Relaxed structures from a DFT study of the step SiH2* → Si* + H2(g) (bridging the two atoms of one dimer (Si and Si)) on otherwise clean Si(001)-2×1

They can include metastable forms, forms that only their symmetry keeps from distorting, and reference structures, such as a clean host or a free molecule. Many lattices were held, and may come from another functional. Learned potentials proposed many of the starting structures, and made any amorphous part.

A slab (34 H and 113 Si atoms), relaxed in r2SCAN+rVV10 with the first 64 atoms held:
147
Lattice="15.3748 0 0 0 15.3748 0 0 0 22" pbc="T T F"
H 1.922 0.789 4.75
H 5.766 0.789 4.75
H 9.609 0.789 4.75
H 13.453 0.789 4.75
H 1.922 3.055 4.75
H 5.766 3.055 4.75
H 9.609 3.055 4.75
H 13.453 3.055 4.75
H 1.922 4.633 4.75
H 5.766 4.633 4.75
H 9.609 4.633 4.75
H 13.453 4.633 4.75
H 1.922 6.899 4.75
H 5.766 6.899 4.75
H 9.609 6.899 4.75
H 13.453 6.899 4.75
H 1.922 8.476 4.75
H 5.766 8.476 4.75
H 9.609 8.476 4.75
H 13.453 8.476 4.75
H 1.922 10.742 4.75
H 5.766 10.742 4.75
H 9.609 10.742 4.75
H 13.453 10.742 4.75
H 1.922 12.32 4.75
H 5.766 12.32 4.75
H 9.609 12.32 4.75
H 13.453 12.32 4.75
H 1.922 14.586 4.75
H 5.766 14.586 4.75
H 9.609 14.586 4.75
H 13.453 14.586 4.75
Si 1.922 1.922 5.718
Si 5.766 1.922 5.718
Si 9.609 1.922 5.718
Si 13.453 1.922 5.718
Si 1.922 5.766 5.718
Si 5.766 5.766 5.718
Si 9.609 5.766 5.718
Si 13.453 5.766 5.718
Si 1.922 9.609 5.718
Si 5.766 9.609 5.718
Si 9.609 9.609 5.718
Si 13.453 9.609 5.718
Si 1.922 13.453 5.718
Si 5.766 13.453 5.718
Si 9.609 13.453 5.718
Si 13.453 13.453 5.718
Si 0 1.922 7.077
Si 3.844 1.922 7.077
Si 7.687 1.922 7.077
Si 11.531 1.922 7.077
Si 0 5.766 7.077
Si 3.844 5.766 7.077
Si 7.687 5.766 7.077
Si 11.531 5.766 7.077
Si 0 9.609 7.077
Si 3.844 9.609 7.077
Si 7.687 9.609 7.077
Si 11.531 9.609 7.077
Si 0 13.453 7.077
Si 3.844 13.453 7.077
Si 7.687 13.453 7.077
Si 11.531 13.453 7.077
Si 3.862 0 8.436
Si 7.625 0 8.431
Si 11.546 0 8.434
Si 15.313 0 8.429
Si 3.903 3.842 8.427
Si 7.67 3.841 8.43
Si 11.59 3.843 8.432
Si 15.356 3.843 8.433
Si 3.862 7.687 8.437
Si 7.637 7.687 8.435
Si 11.552 7.687 8.435
Si 15.31 7.687 8.433
Si 3.903 11.533 8.427
Si 7.67 11.534 8.43
Si 11.59 11.532 8.432
Si 15.356 11.532 8.433
Si 1.891 0 9.688
Si 9.577 0 9.69
Si 1.951 3.843 9.686
Si 9.633 3.842 9.689
Si 1.891 7.687 9.689
Si 9.59 7.687 9.7
Si 1.951 11.531 9.686
Si 9.632 11.533 9.689
Si 5.741 0 9.892
Si 13.426 0 9.885
Si 5.791 3.835 9.878
Si 13.479 3.845 9.886
Si 5.747 7.687 9.887
Si 13.426 7.687 9.897
Si 5.79 11.539 9.878
Si 13.479 11.53 9.886
Si 1.924 1.923 11.011
Si 9.613 1.921 11.014
Si 1.921 5.764 11.013
Si 9.642 5.758 11.01
Si 1.921 9.61 11.012
Si 9.642 9.616 11.01
Si 1.924 13.452 11.012
Si 9.613 13.454 11.015
Si 5.77 1.922 11.301
Si 13.457 1.921 11.291
Si 5.753 5.754 11.281
Si 13.447 5.758 11.301
Si 5.752 9.62 11.281
Si 13.447 9.617 11.301
Si 5.77 13.452 11.3
Si 13.457 13.454 11.29
Si 0.108 1.816 12.545
Si 3.739 2.03 12.547
Si 11.433 2.021 12.545
Si 3.735 5.655 12.547
Si 11.412 5.671 12.542
Si 7.794 5.768 12.505
Si 0.103 5.869 12.545
Si 0.104 9.504 12.545
Si 7.794 9.605 12.504
Si 3.735 9.721 12.547
Si 11.412 9.704 12.542
Si 3.739 13.346 12.547
Si 11.433 13.355 12.545
Si 0.108 13.556 12.545
Si 7.8 1.801 12.556
Si 7.8 13.573 12.556
Si 2.856 0 13.279
Si 10.543 0.001 13.282
Si 0.99 3.844 13.281
Si 8.737 3.793 13.295
Si 2.859 7.688 13.277
Si 0.991 11.529 13.282
Si 8.735 11.58 13.295
Si 10.893 7.688 13.633
Si 8.459 7.686 13.661
Si 0.632 -0.001 13.998
Si 8.319 0 14.018
Si 3.216 3.842 14.007
Si 10.951 3.84 13.997
Si 0.634 7.686 13.996
Si 3.216 11.533 14.007
Si 10.95 11.535 13.995
Si 9.695 7.688 15.623
H 9.664 6.454 16.444
H 9.661 8.922 16.442

A slab (34 H and 113 Si atoms), relaxed in rev-vdW-DF2 with the first 64 atoms held:
147
Lattice="15.3748 0 0 0 15.3748 0 0 0 22" pbc="T T F"
H 1.922 0.789 4.75
H 5.766 0.789 4.75
H 9.609 0.789 4.75
H 13.453 0.789 4.75
H 1.922 3.055 4.75
H 5.766 3.055 4.75
H 9.609 3.055 4.75
H 13.453 3.055 4.75
H 1.922 4.633 4.75
H 5.766 4.633 4.75
H 9.609 4.633 4.75
H 13.453 4.633 4.75
H 1.922 6.899 4.75
H 5.766 6.899 4.75
H 9.609 6.899 4.75
H 13.453 6.899 4.75
H 1.922 8.476 4.75
H 5.766 8.476 4.75
H 9.609 8.476 4.75
H 13.453 8.476 4.75
H 1.922 10.742 4.75
H 5.766 10.742 4.75
H 9.609 10.742 4.75
H 13.453 10.742 4.75
H 1.922 12.32 4.75
H 5.766 12.32 4.75
H 9.609 12.32 4.75
H 13.453 12.32 4.75
H 1.922 14.586 4.75
H 5.766 14.586 4.75
H 9.609 14.586 4.75
H 13.453 14.586 4.75
Si 1.922 1.922 5.718
Si 5.766 1.922 5.718
Si 9.609 1.922 5.718
Si 13.453 1.922 5.718
Si 1.922 5.766 5.718
Si 5.766 5.766 5.718
Si 9.609 5.766 5.718
Si 13.453 5.766 5.718
Si 1.922 9.609 5.718
Si 5.766 9.609 5.718
Si 9.609 9.609 5.718
Si 13.453 9.609 5.718
Si 1.922 13.453 5.718
Si 5.766 13.453 5.718
Si 9.609 13.453 5.718
Si 13.453 13.453 5.718
Si 0 1.922 7.077
Si 3.844 1.922 7.077
Si 7.687 1.922 7.077
Si 11.531 1.922 7.077
Si 0 5.766 7.077
Si 3.844 5.766 7.077
Si 7.687 5.766 7.077
Si 11.531 5.766 7.077
Si 0 9.609 7.077
Si 3.844 9.609 7.077
Si 7.687 9.609 7.077
Si 11.531 9.609 7.077
Si 0 13.453 7.077
Si 3.844 13.453 7.077
Si 7.687 13.453 7.077
Si 11.531 13.453 7.077
Si 3.862 0 8.448
Si 7.625 0 8.445
Si 11.546 0 8.446
Si 15.313 0 8.442
Si 3.903 3.841 8.44
Si 7.67 3.84 8.441
Si 11.59 3.842 8.444
Si 15.356 3.843 8.444
Si 3.861 7.687 8.448
Si 7.637 7.687 8.447
Si 11.55 7.687 8.447
Si 15.309 7.687 8.447
Si 3.903 11.533 8.44
Si 7.67 11.534 8.441
Si 11.59 11.532 8.445
Si 15.357 11.532 8.444
Si 1.893 -0.001 9.714
Si 9.579 0 9.716
Si 1.95 3.844 9.711
Si 9.632 3.842 9.713
Si 1.891 7.687 9.714
Si 9.59 7.687 9.726
Si 1.95 11.531 9.712
Si 9.632 11.533 9.713
Si 5.74 0 9.913
Si 13.426 0 9.905
Si 5.792 3.834 9.897
Si 13.481 3.845 9.906
Si 5.746 7.687 9.905
Si 13.423 7.687 9.917
Si 5.792 11.54 9.897
Si 13.481 11.53 9.906
Si 1.925 1.923 11.048
Si 9.643 5.757 11.048
Si 1.921 9.61 11.05
Si 9.643 9.618 11.047
Si 1.925 13.452 11.05
Si 9.614 1.922 11.051
Si 1.921 5.764 11.05
Si 9.615 13.454 11.052
Si 5.771 1.923 11.329
Si 13.458 1.921 11.318
Si 5.75 5.754 11.306
Si 13.447 5.757 11.329
Si 5.749 9.62 11.306
Si 13.447 9.618 11.33
Si 5.771 13.451 11.328
Si 13.459 13.454 11.318
Si 7.787 5.764 12.545
Si 7.787 9.608 12.545
Si 0.104 1.806 12.59
Si 7.797 1.791 12.601
Si 3.744 2.039 12.592
Si 11.44 2.03 12.591
Si 3.74 5.646 12.593
Si 11.417 5.657 12.587
Si 0.098 5.879 12.591
Si 0.099 9.494 12.591
Si 3.74 9.73 12.593
Si 11.417 9.718 12.586
Si 3.746 13.337 12.593
Si 11.44 13.346 12.591
Si 0.104 13.566 12.591
Si 7.796 13.583 12.602
Si 2.854 0.001 13.326
Si 10.542 0.001 13.33
Si 0.993 3.844 13.328
Si 8.744 3.788 13.347
Si 2.856 7.688 13.325
Si 0.994 11.528 13.329
Si 8.743 11.585 13.347
Si 8.453 7.687 13.712
Si 10.906 7.688 13.672
Si 0.614 -0.001 14.089
Si 8.302 0 14.109
Si 3.235 3.842 14.097
Si 10.976 3.839 14.091
Si 0.615 7.686 14.088
Si 3.236 11.534 14.098
Si 10.975 11.536 14.09
Si 9.707 7.688 15.681
H 9.673 6.444 16.51
H 9.67 8.932 16.509

A slab (34 H and 113 Si atoms), relaxed in PBEsol with the first 64 atoms held:
147
Lattice="15.3748 0 0 0 15.3748 0 0 0 22" pbc="T T F"
H 1.922 0.789 4.75
H 5.766 0.789 4.75
H 9.609 0.789 4.75
H 13.453 0.789 4.75
H 1.922 3.055 4.75
H 5.766 3.055 4.75
H 9.609 3.055 4.75
H 13.453 3.055 4.75
H 1.922 4.633 4.75
H 5.766 4.633 4.75
H 9.609 4.633 4.75
H 13.453 4.633 4.75
H 1.922 6.899 4.75
H 5.766 6.899 4.75
H 9.609 6.899 4.75
H 13.453 6.899 4.75
H 1.922 8.476 4.75
H 5.766 8.476 4.75
H 9.609 8.476 4.75
H 13.453 8.476 4.75
H 1.922 10.742 4.75
H 5.766 10.742 4.75
H 9.609 10.742 4.75
H 13.453 10.742 4.75
H 1.922 12.32 4.75
H 5.766 12.32 4.75
H 9.609 12.32 4.75
H 13.453 12.32 4.75
H 1.922 14.586 4.75
H 5.766 14.586 4.75
H 9.609 14.586 4.75
H 13.453 14.586 4.75
Si 1.922 1.922 5.718
Si 5.766 1.922 5.718
Si 9.609 1.922 5.718
Si 13.453 1.922 5.718
Si 1.922 5.766 5.718
Si 5.766 5.766 5.718
Si 9.609 5.766 5.718
Si 13.453 5.766 5.718
Si 1.922 9.609 5.718
Si 5.766 9.609 5.718
Si 9.609 9.609 5.718
Si 13.453 9.609 5.718
Si 1.922 13.453 5.718
Si 5.766 13.453 5.718
Si 9.609 13.453 5.718
Si 13.453 13.453 5.718
Si 0 1.922 7.077
Si 3.844 1.922 7.077
Si 7.687 1.922 7.077
Si 11.531 1.922 7.077
Si 0 5.766 7.077
Si 3.844 5.766 7.077
Si 7.687 5.766 7.077
Si 11.531 5.766 7.077
Si 0 9.609 7.077
Si 3.844 9.609 7.077
Si 7.687 9.609 7.077
Si 11.531 9.609 7.077
Si 0 13.453 7.077
Si 3.844 13.453 7.077
Si 7.687 13.453 7.077
Si 11.531 13.453 7.077
Si 3.861 0 8.435
Si 7.619 0 8.431
Si 11.546 0 8.433
Si 15.306 0 8.429
Si 3.908 3.841 8.427
Si 7.67 3.841 8.429
Si 11.594 3.842 8.433
Si 15.356 3.843 8.432
Si 3.862 7.687 8.436
Si 7.633 7.687 8.437
Si 11.551 7.687 8.434
Si 15.303 7.687 8.434
Si 3.908 11.533 8.427
Si 7.67 11.534 8.429
Si 11.594 11.532 8.433
Si 15.356 11.532 8.432
Si 1.889 0 9.687
Si 9.575 0 9.69
Si 1.952 3.844 9.685
Si 9.634 3.842 9.69
Si 1.889 7.687 9.688
Si 9.59 7.687 9.702
Si 1.953 11.531 9.685
Si 9.634 11.533 9.691
Si 5.736 -0.001 9.892
Si 13.422 0 9.886
Si 5.794 3.833 9.877
Si 13.482 3.844 9.886
Si 5.743 7.687 9.886
Si 13.421 7.687 9.898
Si 5.793 11.541 9.877
Si 13.482 11.531 9.886
Si 1.924 1.923 11.014
Si 9.613 1.92 11.018
Si 1.921 5.764 11.016
Si 9.641 5.758 11.017
Si 1.921 9.611 11.015
Si 9.641 9.616 11.016
Si 1.924 13.452 11.015
Si 9.613 13.455 11.019
Si 5.77 1.921 11.297
Si 13.457 1.92 11.287
Si 5.746 5.752 11.274
Si 13.447 5.757 11.297
Si 5.745 9.622 11.274
Si 13.447 9.618 11.298
Si 5.77 13.453 11.296
Si 13.457 13.454 11.287
Si 0.105 1.799 12.543
Si 3.742 2.047 12.544
Si 11.436 2.037 12.545
Si 3.736 5.638 12.546
Si 11.416 5.649 12.542
Si 7.784 5.763 12.498
Si 0.1 5.886 12.542
Si 0.101 9.487 12.543
Si 7.784 9.609 12.497
Si 3.736 9.739 12.547
Si 11.415 9.726 12.541
Si 3.743 13.33 12.545
Si 11.437 13.34 12.546
Si 0.105 13.573 12.544
Si 7.797 1.778 12.555
Si 7.796 13.596 12.556
Si 2.84 0.001 13.23
Si 10.524 0.001 13.236
Si 1.006 3.844 13.233
Si 8.758 3.78 13.246
Si 2.842 7.689 13.229
Si 1.007 11.529 13.233
Si 8.756 11.593 13.245
Si 8.472 7.686 13.639
Si 10.896 7.688 13.602
Si 0.632 -0.001 14.023
Si 3.215 3.841 14.032
Si 10.955 3.838 14.027
Si 0.633 7.686 14.021
Si 3.216 11.536 14.033
Si 10.953 11.537 14.025
Si 8.318 0 14.051
Si 9.708 7.687 15.608
H 9.68 6.441 16.441
H 9.676 8.935 16.439

A slab (32 H and 113 Si atoms), relaxed in r2SCAN+rVV10 with the first 64 atoms held:
145
Lattice="15.3748 0 0 0 15.3748 0 0 0 21" pbc="T T F"
H 1.922 0.789 4.75
H 5.766 0.789 4.75
H 9.609 0.789 4.75
H 13.453 0.789 4.75
H 1.922 3.055 4.75
H 5.766 3.055 4.75
H 9.609 3.055 4.75
H 13.453 3.055 4.75
H 1.922 4.633 4.75
H 5.766 4.633 4.75
H 9.609 4.633 4.75
H 13.453 4.633 4.75
H 1.922 6.899 4.75
H 5.766 6.899 4.75
H 9.609 6.899 4.75
H 13.453 6.899 4.75
H 1.922 8.476 4.75
H 5.766 8.476 4.75
H 9.609 8.476 4.75
H 13.453 8.476 4.75
H 1.922 10.742 4.75
H 5.766 10.742 4.75
H 9.609 10.742 4.75
H 13.453 10.742 4.75
H 1.922 12.32 4.75
H 5.766 12.32 4.75
H 9.609 12.32 4.75
H 13.453 12.32 4.75
H 1.922 14.586 4.75
H 5.766 14.586 4.75
H 9.609 14.586 4.75
H 13.453 14.586 4.75
Si 1.922 1.922 5.718
Si 5.766 1.922 5.718
Si 9.609 1.922 5.718
Si 13.453 1.922 5.718
Si 1.922 5.766 5.718
Si 5.766 5.766 5.718
Si 9.609 5.766 5.718
Si 13.453 5.766 5.718
Si 1.922 9.609 5.718
Si 5.766 9.609 5.718
Si 9.609 9.609 5.718
Si 13.453 9.609 5.718
Si 1.922 13.453 5.718
Si 5.766 13.453 5.718
Si 9.609 13.453 5.718
Si 13.453 13.453 5.718
Si 0 1.922 7.077
Si 3.844 1.922 7.077
Si 7.687 1.922 7.077
Si 11.531 1.922 7.077
Si 0 5.766 7.077
Si 3.844 5.766 7.077
Si 7.687 5.766 7.077
Si 11.531 5.766 7.077
Si 0 9.609 7.077
Si 3.844 9.609 7.077
Si 7.687 9.609 7.077
Si 11.531 9.609 7.077
Si 0 13.453 7.077
Si 3.844 13.453 7.077
Si 7.687 13.453 7.077
Si 11.531 13.453 7.077
Si 15.317 0.003 8.426
Si 3.903 3.842 8.428
Si 7.67 3.842 8.43
Si 11.594 3.844 8.431
Si 15.352 3.846 8.438
Si 3.855 7.685 8.432
Si 7.631 7.687 8.433
Si 11.552 7.688 8.433
Si 15.308 7.686 8.431
Si 3.898 11.536 8.42
Si 7.674 11.532 8.435
Si 11.585 11.528 8.437
Si 15.359 11.534 8.427
Si 3.868 15.373 8.44
Si 7.632 15.373 8.438
Si 11.544 15.373 8.441
Si 1.895 0.001 9.688
Si 1.95 3.845 9.687
Si 9.636 3.839 9.684
Si 1.887 7.687 9.688
Si 9.587 7.688 9.692
Si 1.951 11.535 9.684
Si 9.632 11.515 9.71
Si 9.578 15.358 9.714
Si 13.434 0.011 9.88
Si 5.792 3.833 9.882
Si 13.474 3.856 9.899
Si 5.737 7.683 9.878
Si 13.425 7.694 9.894
Si 13.486 11.544 9.876
Si 5.78 11.551 9.862
Si 5.749 15.368 9.902
Si 1.926 1.924 11.012
Si 9.622 1.921 11.024
Si 1.916 5.766 11.016
Si 9.641 5.765 11
Si 1.915 9.613 11.006
Si 9.635 9.591 11.035
Si 9.625 13.43 11.049
Si 1.932 13.454 11.014
Si 5.719 9.63 11.24
Si 5.773 1.919 11.304
Si 13.457 1.928 11.296
Si 5.748 5.756 11.282
Si 13.432 5.778 11.317
Si 13.457 9.631 11.281
Si 5.783 13.44 11.313
Si 13.471 13.469 11.275
Si 0.111 1.82 12.545
Si 3.74 2.028 12.548
Si 7.801 5.752 12.497
Si 0.102 9.512 12.539
Si 7.726 9.557 12.48
Si 3.726 9.723 12.537
Si 11.442 9.697 12.538
Si 11.472 13.341 12.547
Si 0.113 13.566 12.542
Si 7.802 1.789 12.559
Si 11.438 2.031 12.557
Si 3.732 5.653 12.552
Si 11.381 5.687 12.567
Si 0.098 5.876 12.552
Si 3.746 13.341 12.551
Si 7.811 13.486 12.592
Si 0.99 3.849 13.284
Si 8.737 3.783 13.311
Si 2.856 7.689 13.274
Si 0.991 11.537 13.278
Si 2.86 15.371 13.281
Si 10.583 15.359 13.272
Si 8.744 11.468 13.359
Si 8.288 7.685 13.747
Si 10.918 7.717 13.709
Si 0.635 0.003 14
Si 3.215 3.84 14.011
Si 10.952 3.848 14.032
Si 0.632 7.697 13.995
Si 3.216 11.53 14.009
Si 11 11.514 14.041
Si 8.358 15.34 13.986
Si 9.618 8.796 15.254

A slab (32 H and 113 Si atoms), relaxed in rev-vdW-DF2 with the first 64 atoms held:
145
Lattice="15.3748 0 0 0 15.3748 0 0 0 21" pbc="T T F"
H 1.922 0.789 4.75
H 5.766 0.789 4.75
H 9.609 0.789 4.75
H 13.453 0.789 4.75
H 1.922 3.055 4.75
H 5.766 3.055 4.75
H 9.609 3.055 4.75
H 13.453 3.055 4.75
H 1.922 4.633 4.75
H 5.766 4.633 4.75
H 9.609 4.633 4.75
H 13.453 4.633 4.75
H 1.922 6.899 4.75
H 5.766 6.899 4.75
H 9.609 6.899 4.75
H 13.453 6.899 4.75
H 1.922 8.476 4.75
H 5.766 8.476 4.75
H 9.609 8.476 4.75
H 13.453 8.476 4.75
H 1.922 10.742 4.75
H 5.766 10.742 4.75
H 9.609 10.742 4.75
H 13.453 10.742 4.75
H 1.922 12.32 4.75
H 5.766 12.32 4.75
H 9.609 12.32 4.75
H 13.453 12.32 4.75
H 1.922 14.586 4.75
H 5.766 14.586 4.75
H 9.609 14.586 4.75
H 13.453 14.586 4.75
Si 1.922 1.922 5.718
Si 5.766 1.922 5.718
Si 9.609 1.922 5.718
Si 13.453 1.922 5.718
Si 1.922 5.766 5.718
Si 5.766 5.766 5.718
Si 9.609 5.766 5.718
Si 13.453 5.766 5.718
Si 1.922 9.609 5.718
Si 5.766 9.609 5.718
Si 9.609 9.609 5.718
Si 13.453 9.609 5.718
Si 1.922 13.453 5.718
Si 5.766 13.453 5.718
Si 9.609 13.453 5.718
Si 13.453 13.453 5.718
Si 0 1.922 7.077
Si 3.844 1.922 7.077
Si 7.687 1.922 7.077
Si 11.531 1.922 7.077
Si 0 5.766 7.077
Si 3.844 5.766 7.077
Si 7.687 5.766 7.077
Si 11.531 5.766 7.077
Si 0 9.609 7.077
Si 3.844 9.609 7.077
Si 7.687 9.609 7.077
Si 11.531 9.609 7.077
Si 0 13.453 7.077
Si 3.844 13.453 7.077
Si 7.687 13.453 7.077
Si 11.531 13.453 7.077
Si 15.318 0.003 8.438
Si 3.902 3.842 8.441
Si 7.67 3.842 8.441
Si 11.594 3.844 8.443
Si 15.352 3.846 8.449
Si 3.854 7.684 8.442
Si 7.631 7.687 8.444
Si 11.552 7.688 8.444
Si 15.307 7.686 8.443
Si 3.896 11.536 8.432
Si 7.673 11.532 8.445
Si 11.584 11.528 8.449
Si 15.36 11.534 8.437
Si 3.869 15.373 8.451
Si 7.634 15.373 8.452
Si 11.543 15.372 8.453
Si 1.897 0.001 9.712
Si 1.948 3.845 9.712
Si 9.635 3.839 9.708
Si 1.887 7.686 9.713
Si 9.588 7.687 9.715
Si 1.949 11.534 9.709
Si 9.629 11.515 9.733
Si 9.581 15.357 9.742
Si 13.434 0.013 9.897
Si 5.793 3.833 9.899
Si 13.475 3.857 9.919
Si 5.736 7.683 9.894
Si 13.424 7.694 9.913
Si 13.487 11.545 9.892
Si 5.781 11.554 9.878
Si 5.749 15.368 9.922
Si 1.927 1.924 11.047
Si 9.641 5.765 11.037
Si 1.913 9.612 11.043
Si 1.932 13.454 11.05
Si 9.624 1.922 11.061
Si 1.915 5.765 11.052
Si 9.634 9.59 11.068
Si 9.626 13.426 11.088
Si 5.774 1.92 11.331
Si 13.457 1.928 11.321
Si 5.747 5.756 11.306
Si 13.43 5.779 11.346
Si 5.715 9.632 11.261
Si 13.457 9.632 11.304
Si 5.784 13.44 11.34
Si 13.472 13.47 11.298
Si 7.796 5.751 12.539
Si 7.719 9.552 12.514
Si 0.106 1.811 12.588
Si 7.798 1.779 12.603
Si 3.746 2.038 12.591
Si 11.445 2.043 12.603
Si 3.737 5.644 12.595
Si 11.383 5.68 12.614
Si 0.092 5.886 12.596
Si 0.094 9.503 12.583
Si 3.731 9.732 12.58
Si 11.446 9.706 12.574
Si 3.751 13.333 12.594
Si 11.481 13.333 12.591
Si 7.807 13.489 12.639
Si 0.107 13.575 12.584
Si 0.989 3.849 13.329
Si 2.855 7.689 13.318
Si 0.991 11.537 13.322
Si 2.859 15.372 13.324
Si 10.582 15.362 13.312
Si 8.742 3.778 13.361
Si 8.744 11.463 13.41
Si 8.265 7.686 13.811
Si 10.933 7.724 13.758
Si 0.618 0.003 14.086
Si 3.231 3.84 14.097
Si 10.974 3.85 14.122
Si 0.615 7.698 14.083
Si 3.232 11.53 14.094
Si 11.021 11.51 14.123
Si 8.343 15.339 14.072
Si 9.62 8.845 15.295

A slab (32 H and 113 Si atoms), relaxed in PBEsol with the first 64 atoms held:
145
Lattice="15.3748 0 0 0 15.3748 0 0 0 21" pbc="T T F"
H 1.922 0.789 4.75
H 5.766 0.789 4.75
H 9.609 0.789 4.75
H 13.453 0.789 4.75
H 1.922 3.055 4.75
H 5.766 3.055 4.75
H 9.609 3.055 4.75
H 13.453 3.055 4.75
H 1.922 4.633 4.75
H 5.766 4.633 4.75
H 9.609 4.633 4.75
H 13.453 4.633 4.75
H 1.922 6.899 4.75
H 5.766 6.899 4.75
H 9.609 6.899 4.75
H 13.453 6.899 4.75
H 1.922 8.476 4.75
H 5.766 8.476 4.75
H 9.609 8.476 4.75
H 13.453 8.476 4.75
H 1.922 10.742 4.75
H 5.766 10.742 4.75
H 9.609 10.742 4.75
H 13.453 10.742 4.75
H 1.922 12.32 4.75
H 5.766 12.32 4.75
H 9.609 12.32 4.75
H 13.453 12.32 4.75
H 1.922 14.586 4.75
H 5.766 14.586 4.75
H 9.609 14.586 4.75
H 13.453 14.586 4.75
Si 1.922 1.922 5.718
Si 5.766 1.922 5.718
Si 9.609 1.922 5.718
Si 13.453 1.922 5.718
Si 1.922 5.766 5.718
Si 5.766 5.766 5.718
Si 9.609 5.766 5.718
Si 13.453 5.766 5.718
Si 1.922 9.609 5.718
Si 5.766 9.609 5.718
Si 9.609 9.609 5.718
Si 13.453 9.609 5.718
Si 1.922 13.453 5.718
Si 5.766 13.453 5.718
Si 9.609 13.453 5.718
Si 13.453 13.453 5.718
Si 0 1.922 7.077
Si 3.844 1.922 7.077
Si 7.687 1.922 7.077
Si 11.531 1.922 7.077
Si 0 5.766 7.077
Si 3.844 5.766 7.077
Si 7.687 5.766 7.077
Si 11.531 5.766 7.077
Si 0 9.609 7.077
Si 3.844 9.609 7.077
Si 7.687 9.609 7.077
Si 11.531 9.609 7.077
Si 0 13.453 7.077
Si 3.844 13.453 7.077
Si 7.687 13.453 7.077
Si 11.531 13.453 7.077
Si 15.313 0.003 8.425
Si 3.91 3.843 8.429
Si 7.675 3.845 8.434
Si 11.594 3.847 8.437
Si 15.352 3.847 8.437
Si 3.851 7.682 8.427
Si 7.627 7.684 8.432
Si 11.552 7.686 8.429
Si 15.301 7.685 8.429
Si 3.898 11.538 8.416
Si 7.67 11.536 8.428
Si 11.591 11.531 8.433
Si 15.361 11.535 8.423
Si 3.871 15.372 8.44
Si 7.639 15.369 8.447
Si 11.538 15.369 8.447
Si 1.895 0 9.685
Si 1.953 3.843 9.686
Si 9.637 3.85 9.702
Si 1.883 7.684 9.686
Si 9.587 7.678 9.687
Si 1.951 11.533 9.683
Si 9.63 11.53 9.694
Si 9.581 15.34 9.745
Si 13.431 0.014 9.877
Si 5.799 3.836 9.884
Si 13.477 3.858 9.901
Si 5.728 7.674 9.87
Si 13.42 7.691 9.89
Si 5.779 11.559 9.851
Si 13.492 11.551 9.869
Si 5.75 15.366 9.903
Si 1.928 1.922 11.014
Si 9.63 1.921 11.035
Si 1.916 5.763 11.018
Si 9.631 5.778 11.038
Si 1.908 9.61 11.007
Si 9.61 9.603 10.99
Si 1.934 13.453 11.015
Si 9.637 13.403 11.097
Si 5.692 9.63 11.205
Si 5.775 1.921 11.298
Si 13.46 1.928 11.29
Si 5.75 5.757 11.287
Si 13.43 5.78 11.321
Si 13.464 9.634 11.259
Si 5.782 13.438 11.311
Si 13.479 13.473 11.269
Si 7.7 9.523 12.411
Si 0.109 1.804 12.541
Si 3.746 2.043 12.545
Si 7.785 5.773 12.538
Si 0.093 9.496 12.536
Si 3.723 9.739 12.532
Si 11.429 9.689 12.473
Si 3.749 13.324 12.547
Si 0.114 13.586 12.539
Si 7.8 1.78 12.556
Si 11.449 2.046 12.559
Si 3.734 5.634 12.551
Si 11.391 5.661 12.591
Si 0.095 5.893 12.551
Si 11.508 13.315 12.578
Si 7.796 13.465 12.616
Si 1.002 3.85 13.236
Si 2.842 7.687 13.223
Si 1.001 11.538 13.226
Si 2.849 15.371 13.231
Si 10.593 15.351 13.217
Si 8.752 3.785 13.273
Si 8.701 11.41 13.332
Si 10.89 7.732 13.652
Si 8.301 7.735 13.779
Si 0.64 0.006 14.023
Si 3.212 3.837 14.033
Si 0.634 7.699 14.017
Si 10.962 11.441 14.049
Si 3.21 11.529 14.028
Si 8.383 15.334 13.976
Si 10.952 3.835 14.071
Si 9.697 9.129 15.054
